Relaxed structures: amorphous Hf40La25Ta23Sr12 oxide

A learned potential made each cell by melting and quenching, and DFT then relaxed it at 0 K.

A cell of the glass, with its volume free (Hf14La8O64Sr4Ta8), relaxed in r2SCAN+rVV10:
98
Lattice="11.0253 0 0 0 11.0253 0 0 0 11.0253" pbc="T T T"
O 6.005 7.934 0.071
O 1.318 7.102 0.205
O 7.299 9.944 0.191
O 4.191 5.96 0.286
Hf 8.078 8.041 0.405
Hf 5.247 9.849 0.441
O 1.06 10.008 0.398
O 9.64 3.646 0.644
O 7.143 5.856 0.671
O 6.432 3.204 0.85
O 3.472 0.144 0.953
Sr 2.99 3.958 1.021
O 9.505 9.522 0.995
Hf 2.372 8.613 1.072
Hf 8.405 0.279 1.301
O 6.212 0.593 1.356
Ta 1.709 0.689 1.384
Ta 7.943 4.305 1.446
Hf 10.922 6.366 1.491
O 10.711 0.67 2.025
O 4.22 8.772 2.002
O 0.928 4.834 2.247
O 8.297 2.142 2.327
O 9.228 5.423 2.396
La 5.375 6.539 2.367
O 7.334 8.201 2.485
O 4.358 2.733 2.647
O 1.721 7.27 2.591
Hf 6.2 2.124 2.732
O 10.258 7.804 2.683
O 1.894 1.991 2.757
Hf 10.656 9.773 2.757
O 1.723 10.002 2.76
La 10.577 2.965 3.132
O 6.88 4.213 3.067
O 3.536 5.111 3.338
O 8.602 10.548 3.329
Ta 6.959 9.402 3.921
O 5.787 10.95 3.933
Ta 1.895 5.961 3.976
Hf 3.246 3.003 4.322
La 3.577 9.779 4.281
O 5.438 8.353 4.406
La 9.102 6.736 4.498
O 1.454 3.926 4.672
O 9.29 4.295 4.714
O 6.322 2.399 4.793
O 6.911 6.05 4.819
O 10.668 9.742 4.765
O 2.783 7.311 4.986
O 3.699 1.163 5.107
O 0.315 6.207 5.075
Hf 7.322 4.129 5.204
O 10.156 1.543 5.279
O 8.089 8.905 5.308
Ta 9.351 10.952 5.627
O 4.064 4.101 5.765
Hf 5.562 0.946 6.017
O 7.495 0.233 6.137
Sr 4.862 6.644 6.153
Sr 0.55 8.221 6.451
La 10.934 3.927 6.62
O 4.83 10.159 6.778
O 8.444 3.58 6.889
O 6.202 4.636 6.942
O 9.233 7.068 7.065
O 9.874 10.352 7.298
O 2.276 3.159 7.497
O 2.678 8.442 7.592
O 5.318 2.024 7.652
Hf 4.246 3.792 7.744
Sr 7.339 9.037 7.667
O 0.359 5.721 8.134
Ta 7.501 4.351 8.373
O 4.035 5.708 8.366
Ta 3.937 9.571 8.429
O 5.246 8.01 8.465
O 2.576 0.009 8.573
O 0.017 2.14 8.573
Ta 9.714 6.697 8.839
O 7.482 6.245 8.942
O 0.117 8.061 8.868
Hf 2.007 1.853 8.974
O 9.404 4.639 9.048
La 2.133 6.735 9.16
O 7.812 2.642 9.296
O 5.817 4.268 9.396
O 8.711 8.47 9.503
O 5.225 10.618 9.599
O 3.572 2.88 9.734
La 10.474 10.091 9.695
Hf 5.498 6.354 9.825
Hf 9.698 2.72 9.922
La 5.708 1.897 10.12
O 3.447 8.821 10.337
O 9.239 0.914 10.635
O 9.66 6.672 10.938
O 1.3 1.892 10.967

A cell of the glass, with its volume free (Hf14La10O67Sr4Ta8), relaxed in r2SCAN+rVV10:
103
Lattice="11.4592 0 0 0 11.4592 0 0 0 11.4592" pbc="T T T"
Hf 4.305 1.012 0.015
O 2.238 1.572 0.041
O 8.833 6.238 0.234
O 0.553 6.439 0.21
O 5.042 3.113 0.831
Hf 2.612 9.423 0.906
Hf 1.283 3.017 1.048
O 2.468 4.691 1.025
O 7.317 8.583 0.994
O 6.1 0.789 1.073
O 10.994 1.978 1.123
O 10.051 8.945 1.113
La 8.107 10.915 1.169
Ta 8.946 7.573 1.535
O 4.442 8.722 1.488
Hf 4.443 4.966 1.604
O 7.839 3.691 1.683
O 3.498 11.297 1.7
O 0.944 10.863 1.916
Hf 1.154 6.084 1.974
O 6.091 6.176 1.975
O 1.774 8.03 2.122
Hf 6.422 2.319 2.318
O 0.002 4.351 2.312
Hf 9.743 2.927 2.465
O 8.319 1.441 2.575
Hf 5.894 8.143 2.576
O 10.39 6.79 2.7
O 1.922 2.017 2.857
O 3.187 5.741 3.114
Ta 2.34 0.205 3.188
O 5.172 3.926 3.249
La 11.402 9.257 3.328
O 9.215 10.284 3.261
O 7.987 7.727 3.355
O 6.439 9.956 3.544
O 2.584 9.639 3.83
O 9.224 4.43 3.955
O 10.39 2.064 4.108
O 0.939 6.762 4.124
O 6.243 1.613 4.203
Sr 7.061 5.468 4.2
O 4.962 7.468 4.212
Hf 2.886 7.63 4.209
Ta 10.741 5.553 4.329
Ta 8.065 9.46 4.531
O 3.567 0.468 4.713
O 0.987 11.308 4.717
Ta 3.982 4.543 4.771
O 0.426 4.338 5.051
Hf 5.554 11.384 5.159
La 8.465 1.702 5.286
O 9.928 9.055 5.396
O 2.961 3.249 5.525
La 0.803 2.116 5.589
O 7.638 10.987 5.596
O 3.338 6.088 5.66
O 4.629 9.731 5.678
O 5.45 4.456 5.858
O 10.344 6.41 5.95
O 7.468 8.298 6.009
Hf 2.647 10.349 6.033
O 2.402 8.344 6.082
O 7.742 5.784 6.494
Sr 1.359 5.714 6.888
La 5.022 7.758 6.868
Hf 10.494 10.298 6.872
O 5.491 0.621 7.019
O 9.943 0.734 6.962
Hf 8.986 7.453 7.007
O 8.027 2.915 7.231
O 0.905 10.219 7.212
O 1.946 1.584 7.594
Sr 4.48 2.848 7.616
O 11.375 3.514 7.821
O 3.502 10.45 7.913
Ta 7.803 4.618 8.007
O 9.704 9.028 8.094
O 5.926 9.318 8.541
O 2.578 4.033 8.618
O 3.726 7.233 8.606
O 8.819 6.273 8.657
O 6.165 4.68 8.809
Ta 5.338 11.106 8.782
Ta 1.171 2.708 8.885
O 0.75 6.741 8.903
La 1.921 8.9 8.962
La 9.048 1.428 9.123
O 7.079 0.265 9.345
O 4.615 1.473 9.594
O 0.054 1.261 9.685
O 8.667 3.836 9.689
La 10.623 5.58 10.093
La 2.67 5.778 10.18
O 0.749 3.754 10.628
Sr 5.299 8.189 10.608
O 4.538 10.62 10.625
O 1.366 10.229 10.876
O 2.879 8.08 10.97
O 9.691 0.012 11.108
La 7.003 4.729 11.211
O 4.833 5.712 11.227
Hf 0.17 0.259 11.416

A cell of the glass, with its volume free (Hf14La8O64Sr4Ta8), relaxed in r2SCAN+rVV10:
98
Lattice="11.124 0 0 0 11.124 0 0 0 11.124" pbc="T T T"
O 10.183 8.835 0.571
O 2.214 4.343 0.658
O 2.097 7.304 0.825
O 0.365 2.204 0.898
O 10.1 4.687 1.022
O 5.337 0.174 1.096
O 2.816 1.343 1.393
Ta 1.729 9.164 1.362
La 7.666 0.738 1.497
O 6.912 4.865 1.464
O 5.646 2.769 1.67
O 0.602 10.688 1.778
O 7.884 9.514 2.163
O 8.938 6.814 2.348
Ta 9.484 8.6 2.342
Sr 5.422 8.746 2.316
Hf 8.677 4.609 2.423
O 8.626 2.624 2.481
O 4.638 6.019 2.477
O 3.135 9.556 2.46
Hf 4.419 1.403 2.589
O 0.512 8.166 2.62
Hf 1.033 1.416 2.732
La 2.214 5.478 2.708
Ta 5.522 4.447 2.937
O 3.721 3.542 3.11
O 0.956 3.325 3.433
O 5.212 10.994 3.745
O 10.592 0.874 3.793
O 7.953 0.526 4.009
O 7.153 4.662 4.01
O 2.805 1.29 4.061
O 9.598 4.204 4.245
O 9.829 8.705 4.204
O 0.331 6.1 4.271
Hf 9.2 2.116 4.372
O 5.5 2.435 4.429
O 2.608 7.667 4.649
Ta 0.749 8.082 4.581
O 4.93 4.855 4.984
O 1.052 9.896 4.963
Hf 0.332 4.231 5.145
Sr 9.005 6.554 5.094
Hf 6.361 0.698 5.201
Hf 3.515 3.019 5.231
La 3.295 10.214 5.194
O 2.339 4.631 5.327
O 5.376 8.714 5.41
O 7.702 2.252 5.931
O 10.717 2.407 5.913
Hf 6.505 3.901 6.026
Sr 9.823 10.137 6.093
La 3.835 6.534 6.311
O 11.074 7.805 6.323
O 4.619 0.701 6.443
O 8.161 8.29 6.483
O 7.775 5.318 6.6
O 7.201 10.738 6.728
O 10.51 5.051 6.819
O 2.301 2.252 6.942
Ta 6.51 8.872 6.895
O 4.752 3.321 6.951
O 3.304 8.804 7.524
Hf 0.354 1.75 7.665
O 5.816 7.174 7.747
O 1.339 10.931 7.686
O 2.197 6.031 7.811
Hf 0.287 6.601 7.903
O 10.056 0.392 8.128
Hf 4.003 1.783 8.127
Ta 8.864 4.741 8.1
O 7.151 3.64 8.208
O 9.894 3.086 8.426
O 9.367 6.586 8.487
La 7.976 1.299 8.558
Ta 2.211 9.698 8.732
O 6.072 9.41 8.757
O 0.93 8.219 9.006
O 3.619 11.118 9.186
O 5.703 1.512 9.331
O 0.854 2.207 9.596
O 3.627 3.11 9.712
O 0.228 5.287 9.684
Ta 5.847 7.603 9.712
O 8.575 4.618 10.043
O 4.967 5.92 10.027
La 2.561 5.928 10.146
Hf 5.454 10.762 10.281
La 6.141 3.891 10.457
O 7.423 7.34 10.521
O 7.426 10.923 10.47
Hf 10.333 3.358 10.605
Sr 10.659 11.024 10.65
O 1.898 9.917 10.696
O 8.978 1.925 10.777
La 9.689 6.677 10.817
O 4.89 8.754 10.907
Hf 2.245 2.543 11.065

A cell of the glass, with its volume free (Hf14La8O65Sr5Ta8), relaxed in r2SCAN+rVV10:
100
Lattice="11.2526 0 0 0 11.2526 0 0 0 11.2526" pbc="T T T"
O 3.096 4.067 0.184
Ta 9.638 4.106 0.302
O 5.761 3.735 0.405
O 8.414 5.644 0.545
O 8.818 10.263 0.492
Hf 6.412 5.481 0.923
O 1.099 2.546 1
Hf 1.411 4.742 1.041
O 4.391 8.846 0.963
O 3.26 0.942 1.186
O 1.672 6.715 1.381
La 5.197 11.04 1.539
O 4.452 6.032 1.643
La 9.054 7.883 1.599
O 10.727 5.022 1.792
O 8.957 3.274 2.008
La 9 0.84 2.171
O 6.684 7.375 2.202
O 0.024 10.697 2.177
Ta 4.734 7.699 2.421
Sr 4.46 3.73 2.676
La 1.609 1.128 2.892
O 6.606 4.827 2.931
O 7.013 0.244 3.04
O 2.013 4.749 3.003
Hf 1.512 6.751 3.38
O 3.033 8.134 3.431
O 5.327 9.415 3.369
O 9.042 9.666 3.413
Hf 9.807 4.393 3.506
O 11.191 8.047 3.475
O 8.84 6.167 3.599
O 0.125 2.984 3.962
Ta 10.955 9.905 4.009
O 3.905 0.442 4.081
O 2.716 2.708 4.163
Ta 6.915 6.226 4.228
O 10.387 0.572 4.298
O 5.06 6.702 4.302
Hf 7.187 9.962 4.47
O 1.606 10.221 4.495
O 0.045 5.506 4.551
Hf 3.697 9.746 4.609
O 7.457 8.016 4.858
O 8.894 3.263 4.955
Ta 1.589 4.092 4.958
O 5.213 3.336 5.13
O 2.39 5.83 5.267
Hf 3.965 1.852 5.649
Hf 10.35 2.057 5.656
Sr 9.698 7.172 5.694
O 5.475 10.089 5.775
O 7.129 5.49 5.941
O 10.639 9.43 5.948
O 8.152 10.669 5.999
O 3.463 8.713 6.338
O 0.39 3.449 6.443
O 2.793 3.436 6.519
La 7.005 3.073 6.557
La 4.39 5.654 6.622
O 2.695 0.71 6.796
O 0.048 0.627 6.943
O 5.339 1.366 7.089
O 9.005 1.647 7.139
La 1.709 9.94 7.385
Hf 9.557 10.731 7.365
Ta 5.121 9.235 7.489
O 5.631 7.5 7.756
Hf 1.487 1.997 7.88
O 5.647 4.344 8.14
O 10.052 6.495 8.146
O 6.498 10.239 8.449
La 0.94 5.085 8.537
O 8.837 8.934 8.525
O 11.046 2.736 8.747
O 11.12 9.865 8.729
O 3.297 5.641 8.811
O 1.202 7.6 8.823
O 3.816 9.688 8.763
O 7.156 2.179 8.937
Sr 7.489 6.273 8.93
Hf 5.733 0.936 9.015
O 2.411 3.253 9.142
Ta 10.624 8.037 9.133
Hf 9.188 2.215 9.203
O 9.071 0.116 9.317
O 1.678 0.756 9.563
O 8.821 4.136 9.786
Hf 4.567 4.265 9.845
O 4.465 2.034 10.038
Ta 7.815 9.899 10.129
Sr 3.49 7.59 10.281
O 5.529 6.01 10.416
O 0.077 4.752 10.692
O 7.457 8.2 10.729
O 6.405 11.115 10.77
Hf 2.55 2.06 10.87
Sr 11.097 11.027 10.9
O 10.469 8.048 10.953
O 9.689 2.097 11.186

A cell of the glass, with its volume free (Hf14La10O67Sr4Ta8), relaxed in r2SCAN+rVV10:
103
Lattice="11.38 0 0 0 11.38 0 0 0 11.38" pbc="T T T"
Ta 7.062 8.562 0.004
O 1.404 6.224 0.099
Hf 5.178 3.48 0.16
O 5.337 7.903 0.235
O 7.934 6.943 0.462
Hf 2.295 1.914 0.578
O 0.287 0.944 0.697
O 4.046 5.112 0.742
O 2.877 11.225 0.747
La 10.23 2.902 0.998
O 1.29 3.581 1.101
O 8.371 9.783 1.05
Ta 7.57 0.352 1.171
O 0.549 9.083 1.238
La 10.059 6.619 1.315
O 4.123 2.314 1.508
O 6.411 4.177 1.554
Hf 2.282 5.385 1.737
La 4.214 9.448 1.815
O 8.134 2.062 1.899
Hf 1.146 10.888 1.927
Sr 5.53 6.286 2.325
O 3.093 7.141 2.48
O 6.565 8.433 2.509
O 6.144 11.2 2.462
O 9.067 4.578 2.571
O 0.595 5.896 2.836
O 2.261 1.344 2.94
O 8.573 11.317 2.953
Hf 7.387 3.546 3.109
Hf 8.265 9.214 3.063
O 9.816 8.046 3.188
O 2.451 9.965 3.192
O 10.768 2.579 3.272
O 3.263 4.191 3.411
Ta 3.8 2.391 3.47
O 11.291 11.087 3.483
O 5.747 2.168 3.647
La 1.094 8.104 3.783
Hf 9.961 1.059 4.062
Ta 6.738 0.351 4.336
O 6.61 5.03 4.289
La 10.669 4.73 4.363
O 8.054 1.927 4.665
O 7.672 10.056 4.836
O 5.03 11.243 4.927
La 1.727 0.294 5.308
O 3.483 2.024 5.348
O 8.993 6.205 5.299
O 1.005 9.582 5.544
O 3.004 7.371 5.652
O 6.152 7.881 5.71
Sr 2.792 4.811 5.758
O 10.755 1.126 5.868
O 0.767 3.724 5.912
O 0.224 6.747 5.878
Hf 7.113 5.921 5.992
O 9.524 3.503 6.121
O 7.009 0.519 6.434
O 5.802 2.695 6.42
Ta 4.558 7.534 6.616
Hf 4.896 0.773 6.809
Hf 7.897 2.463 6.848
Ta 9.949 6.97 6.823
O 5.1 5.76 6.95
Ta 11.064 2.707 7.112
O 10.102 8.778 7.233
O 3.261 10.931 7.175
La 7.707 9.506 7.345
O 7.313 4.438 7.366
O 8.017 7.113 7.423
La 1.429 8.649 7.413
O 1.13 1.477 7.602
Hf 5.314 3.763 8.071
O 3.344 4.349 8.085
O 9.595 2.053 8.223
O 10.233 5.789 8.249
O 4.11 8.36 8.188
O 4.207 1.94 8.341
O 5.732 11.099 8.58
O 6.919 2.227 8.734
Hf 2.373 2.684 8.814
O 0.543 3.719 8.793
O 8.501 11.039 8.858
O 1.502 6.961 9.059
O 0.878 9.842 9.48
Sr 8.071 5.809 9.6
O 7.275 8.394 9.574
La 10.821 0.327 9.668
Ta 7.065 0.597 9.685
La 3.439 10.67 9.657
Hf 0.161 5.556 9.789
O 5.778 4.57 9.876
O 1.83 1.136 10.048
Sr 3.864 6.529 10.105
O 10.633 7.35 10.509
O 3.328 3.065 10.585
Hf 1.063 8.299 10.817
O 3.007 8.772 10.913
O 10.12 4.763 11.004
O 8.807 0.797 11.071
O 6.438 10.605 11.145
O 6.364 1.661 11.3

A cell of the glass, with its volume free (Hf14La8O64Sr4Ta8), relaxed in r2SCAN+rVV10:
98
Lattice="11.1132 0 0 0 11.1132 0 0 0 11.1132" pbc="T T T"
Ta 5.625 1.571 0.099
Sr 4.002 5.908 0.078
Hf 1.982 2.912 0.56
O 2.581 7.792 0.721
O 6.087 3.345 0.778
O 0.291 3.83 0.777
Ta 6.974 7.877 0.789
Hf 9.779 10.033 0.859
O 0.092 8.622 1.031
La 3.428 10.463 1.017
La 10.362 5.846 1.138
O 6.229 6.124 1.152
O 8.572 4.059 1.392
O 10.042 0.667 1.675
O 3.387 4.055 1.688
O 5.805 8.979 1.721
O 5.26 0.951 1.92
O 1.921 1.463 1.994
O 8.619 7.603 2.081
Hf 1.459 8.094 2.427
O 1.325 6.154 2.747
O 8.669 10.033 2.801
O 2.865 9.311 3.141
Ta 8.945 3.57 3.172
O 3.945 6.816 3.214
O 7.917 1.781 3.288
Sr 5.594 3.049 3.276
Hf 2.961 5.033 3.297
O 10.518 2.428 3.444
O 10.028 5.083 3.367
La 6.358 10.549 3.393
Hf 9.563 0.55 3.716
Ta 1.325 1.724 3.787
O 10.927 8.15 3.788
Ta 8.943 8.284 3.897
O 0.463 0.046 3.996
O 1.56 3.84 4.125
O 7.53 4.333 4.247
O 7.053 8.432 4.207
O 3.107 1.604 4.583
Ta 3.798 8.068 4.618
O 4.074 4.316 4.807
O 4.693 9.706 5.08
La 0.249 5.95 5.166
O 8.959 6.804 5.156
O 2.115 7.782 5.292
O 9.321 9.799 5.32
O 9.344 1.36 5.633
O 0.874 2.059 5.702
O 7.041 10.989 5.663
O 4.813 7.074 5.941
Hf 2.591 3.213 5.957
Sr 0.582 9.68 5.957
O 9.828 4.079 6.081
Hf 8.14 5.051 6.071
La 6.738 8.387 6.488
La 4.684 0.226 6.808
O 2.242 5.112 6.758
Ta 8.517 0.149 6.897
O 6.771 3.889 7.024
Hf 10.638 2.477 7.168
O 4.095 2.748 7.214
O 10.997 6.309 7.446
O 10.792 0.309 7.509
La 4.571 5.392 7.521
O 7.715 6.47 7.474
O 1.555 2.983 7.797
O 6.795 0.637 7.965
O 5.469 9.564 8.012
O 8.341 9.604 8.029
O 2.687 0.416 8.098
O 8.877 1.784 8.063
Hf 7.051 2.615 8.516
Hf 1.089 5.019 8.579
O 0.527 8.923 8.566
O 10.612 3.841 8.743
La 9.523 7.407 8.78
Hf 3.082 2.2 9.007
O 2.894 6.684 9.024
Hf 0.849 10.942 9.147
O 5.231 2.316 9.373
Hf 6.71 10.103 9.544
O 5.801 5.122 9.69
O 8.08 3.661 9.848
O 2.603 4.064 9.946
Hf 1.717 7.962 9.958
O 1.243 1.656 10.126
O 0.346 6.433 10.108
O 6.186 8.135 10.208
O 2.165 9.934 10.34
O 10.328 10.853 10.285
O 7.322 1.033 10.5
O 5.185 10.784 10.624
Sr 9.833 2.192 10.753
O 8.381 6.342 10.782
O 3.609 1.668 11.026
Ta 7.115 4.83 10.983
O 8.129 9.354 11.031
